Relaxed structures: Fd-3m MgAl2O4(100) on Pnma CaZrO3(010)

1 cell of MgAl2O4(100) on 1 of CaZrO3(010), with [01-1] along [001]; the film is strained by +1.1% and −2.2% in the plane and +0.6% along its normal. The learned potential PET-MAD placed the film on the substrate, for up to three pairs of terminations. DFT then relaxed up to 6 Å on each side of the interface, with the rest of the substrate held and the rest of the film rigid, and the same atoms of each slab alone.

The interface (18 Al, 10 Ca, 9 Mg, 66 O and 10 Zr atoms), relaxed in r2SCAN+rVV10:
113
Lattice="5.572 0 0 0 5.7655 0 0 0 51.84" pbc="T T F"
O 3.321 2.58 6.716
O 5.037 5.459 6.716
Ca 2.929 0.346 6.895
Ca 5.432 3.229 6.896
O 1.045 1.763 8.236
O 1.741 4.645 8.234
Zr 0.021 0.01 8.651
Zr 2.767 2.892 8.651
O 3.823 1.065 9.075
O 4.538 3.946 9.072
O 0.596 0.247 10.694
Ca 5.514 2.579 10.7
O 2.19 3.131 10.694
Ca 2.843 5.461 10.7
O 3.882 1.151 12.224
O 4.475 4.034 12.224
Zr 0 0 12.678
Zr 2.786 2.883 12.678
O 1.096 1.732 13.132
O 1.69 4.615 13.132
Ca 2.711 0.302 14.678
O 3.383 2.644 14.678
Ca 0.075 3.185 14.678
O 4.975 5.527 14.678
O 1.096 1.732 16.223
O 1.69 4.615 16.223
Zr 0 0 16.677
Zr 2.786 2.883 16.677
O 3.882 1.151 17.131
O 4.475 4.034 17.131
O 0.597 0.239 18.677
Ca 5.497 2.581 18.677
O 2.189 3.122 18.677
Ca 2.861 5.464 18.677
O 3.871 1.142 20.244
O 4.471 4.042 20.206
Zr 2.777 2.889 20.658
Zr 0.003 5.764 20.681
O 1.075 1.754 21.058
O 1.687 4.622 21.119
Ca 0.047 3.155 22.638
Ca 2.738 0.309 22.651
O 3.414 2.692 22.656
O 4.981 5.493 22.719
O 1.218 1.624 23.928
O 1.756 4.629 24.168
Zr 2.628 2.874 24.552
Zr 0.018 5.686 24.71
O 3.893 1.147 25.034
O 4.935 3.733 25.195
Al 4.705 2.285 26.314
O 0.453 1.07 26.378
O 2.941 2.902 26.631
Mg 1.993 1.09 27.454
O 4.761 2.524 28.232
Al 3.236 3.753 28.376
O 4.617 4.975 28.358
O 1.862 5.089 28.501
O 1.805 2.527 28.745
Al 0.425 3.855 28.696
Mg 4.761 0.868 29.379
O 3.158 3.814 30.4
O 0.655 3.868 30.503
Al 1.958 5.274 30.527
O 0.672 0.927 30.65
O 3.212 0.935 30.613
Al 1.929 2.377 30.563
Mg 4.662 3.826 31.597
O 1.938 2.222 32.447
O 1.945 5.416 32.448
Al 0.549 0.936 32.566
Al 3.335 0.936 32.566
O 4.724 2.222 32.686
O 4.731 5.416 32.686
Mg 1.941 3.819 33.548
O 0.408 0.941 34.483
O 3.474 0.932 34.483
Al 4.726 2.377 34.595
Al 4.728 5.26 34.594
O 0.408 3.822 34.705
O 3.473 3.816 34.706
Mg 1.94 0.936 35.641
O 4.731 2.533 36.504
O 4.724 5.105 36.502
Al 0.549 3.819 36.622
Al 3.335 3.819 36.622
O 1.945 2.533 36.742
O 1.938 5.105 36.742
Mg 4.727 0.936 37.604
O 0.688 3.815 38.539
O 3.194 3.824 38.539
Al 1.942 2.378 38.65
Al 1.94 5.26 38.651
O 0.687 0.934 38.761
O 3.194 0.939 38.761
Mg 4.721 3.877 39.693
O 1.938 2.225 40.548
O 1.943 5.413 40.57
Al 0.57 0.916 40.679
Al 3.345 0.953 40.667
O 4.808 2.24 40.731
O 4.743 5.449 40.844
Mg 1.79 3.812 41.668
O 3.472 1.068 42.509
Al 4.778 2.445 42.545
O 3.413 3.707 42.743
O 0.401 0.992 42.799
O 0.273 3.902 42.899
Al 4.629 5.346 42.858
Mg 2.156 1.028 43.976
Al 2.923 3.852 44.464
O 3.575 5.417 44.562
O 2.279 2.498 45.139

The strained slab of Fd-3m MgAl2O4(100) alone (18 Al, 9 Mg and 36 O atoms), relaxed in r2SCAN+rVV10:
63
Lattice="5.572 0 0 0 5.7655 0 0 0 33.6" pbc="T T F"
O 0.379 1.304 7.26
O 3.109 2.778 7.798
Al 4.672 2.142 7.85
Mg 1.833 1.212 8.438
Al 3.231 3.76 9.547
O 4.635 4.969 9.507
O 4.797 2.506 9.617
O 1.866 5.128 9.658
O 1.807 2.558 9.904
Al 0.456 3.89 9.903
Mg 4.736 0.811 10.64
O 3.157 3.848 11.583
Al 1.93 2.398 11.743
O 0.666 3.907 11.702
Al 1.962 5.303 11.72
O 0.676 0.949 11.849
O 3.203 0.955 11.826
Mg 4.662 3.839 12.788
O 1.938 2.243 13.643
O 1.945 5.436 13.644
Al 0.549 0.957 13.762
Al 3.335 0.957 13.762
O 4.724 2.243 13.882
O 4.731 5.436 13.882
Mg 1.941 3.839 14.744
O 0.408 0.962 15.679
O 3.474 0.953 15.679
Al 4.726 2.398 15.791
Al 4.728 5.281 15.79
O 0.408 3.843 15.901
O 3.473 3.837 15.902
Mg 1.94 0.957 16.836
O 4.731 2.554 17.7
O 4.724 5.126 17.698
Al 0.549 3.84 17.818
Al 3.335 3.84 17.818
O 1.945 2.554 17.938
O 1.938 5.126 17.938
Mg 4.727 0.957 18.8
O 0.688 3.836 19.735
O 3.194 3.844 19.735
Al 1.942 2.398 19.846
Al 1.94 5.281 19.846
O 0.687 0.954 19.957
O 3.194 0.96 19.957
Mg 4.721 3.898 20.889
O 1.937 2.246 21.744
O 1.943 5.434 21.766
Al 0.57 0.937 21.875
Al 3.345 0.974 21.863
O 4.808 2.261 21.927
O 4.743 5.47 22.04
Mg 1.79 3.832 22.864
O 3.472 1.089 23.705
Al 4.778 2.466 23.741
O 3.413 3.728 23.939
O 0.401 1.012 23.995
O 0.273 3.923 24.095
Al 4.629 5.367 24.054
Mg 2.156 1.048 25.172
Al 2.923 3.872 25.66
O 3.575 5.438 25.758
O 2.279 2.519 26.335

The interface (18 Al, 10 Ca, 9 Mg, 66 O and 10 Zr atoms), relaxed in r2SCAN+rVV10:
113
Lattice="5.572 0 0 0 5.7655 0 0 0 51.84" pbc="T T F"
O 3.847 1.101 6.622
O 4.512 3.982 6.62
Zr 5.446 0.007 7.045
Zr 2.91 2.891 7.045
O 1.19 1.575 7.401
O 1.596 4.459 7.401
Ca 2.647 0.253 8.84
Ca 0.138 3.135 8.842
O 3.409 2.646 8.957
O 4.949 5.529 8.957
O 1.104 1.714 10.481
O 1.682 4.597 10.481
Zr 2.782 2.864 10.965
Zr 0.004 5.747 10.966
O 3.882 1.151 11.409
O 4.475 4.034 11.409
O 0.597 0.239 12.954
Ca 5.497 2.581 12.954
O 2.189 3.122 12.954
Ca 2.861 5.464 12.954
O 3.882 1.151 14.5
O 4.475 4.034 14.5
Zr 0 0 14.954
Zr 2.786 2.883 14.954
O 1.096 1.732 15.408
O 1.69 4.615 15.408
Ca 2.711 0.302 16.954
O 3.383 2.644 16.954
Ca 0.075 3.185 16.954
O 4.975 5.527 16.954
O 1.096 1.732 18.499
O 1.69 4.615 18.499
Zr 0 0 18.953
Zr 2.786 2.883 18.953
O 3.882 1.151 19.407
O 4.475 4.034 19.407
O 0.587 0.239 20.949
O 2.223 3.114 20.945
Ca 5.527 2.605 20.956
Ca 2.828 5.457 20.951
O 3.858 1.123 22.499
O 4.522 4.014 22.58
Zr 5.535 0.029 22.898
Zr 2.786 2.907 23.01
O 1.036 1.795 23.3
O 1.742 4.662 23.271
Ca 5.522 3.253 24.794
Ca 2.299 0.451 24.872
O 3.36 2.553 24.964
O 5.466 5.513 25.047
O 0.77 1.869 26.327
Al 5.08 0.688 26.501
O 3.407 0.208 26.76
Mg 2.32 2.099 27.428
O 5.175 0.609 28.399
O 5.034 3.941 28.405
Al 3.626 5.172 28.484
O 2.251 3.831 28.584
O 2.197 0.653 28.824
Al 0.835 5.065 28.815
Mg 5.15 2.294 29.469
O 3.557 5.101 30.478
Al 2.327 0.791 30.645
Al 2.355 3.642 30.624
O 1.061 5.05 30.608
O 1.066 2.234 30.744
O 3.61 2.225 30.709
Mg 5.057 5.1 31.69
O 2.337 0.937 32.539
O 2.344 3.509 32.54
Al 0.948 2.223 32.658
Al 3.734 2.223 32.658
O 5.123 0.937 32.778
O 5.13 3.509 32.778
Mg 2.34 5.106 33.64
O 0.807 2.218 34.575
O 3.873 2.227 34.575
Al 5.125 0.782 34.687
Al 5.127 3.664 34.686
O 0.807 5.103 34.797
O 3.873 5.108 34.797
Mg 2.339 2.223 35.732
O 5.13 0.626 36.596
O 5.123 3.82 36.594
Al 0.948 5.106 36.714
Al 3.734 5.106 36.714
O 2.344 0.626 36.834
O 2.337 3.82 36.834
Mg 5.126 2.223 37.696
O 1.087 5.109 38.631
O 3.593 5.101 38.631
Al 2.341 0.782 38.742
Al 2.339 3.665 38.743
O 1.087 2.226 38.853
O 3.593 2.22 38.853
Mg 5.12 5.047 39.785
O 2.337 0.934 40.64
O 2.342 3.511 40.662
O 5.208 0.919 40.823
Al 0.969 2.243 40.771
Al 3.745 2.206 40.759
O 5.142 3.475 40.936
Mg 2.189 5.113 41.76
Al 5.177 0.714 42.636
O 3.872 2.091 42.601
O 3.812 5.218 42.835
O 0.8 2.167 42.891
Al 5.028 3.579 42.95
O 0.673 5.023 42.991
Mg 2.555 2.131 44.068
Al 3.322 5.073 44.556
O 3.974 3.508 44.654
O 2.678 0.661 45.231
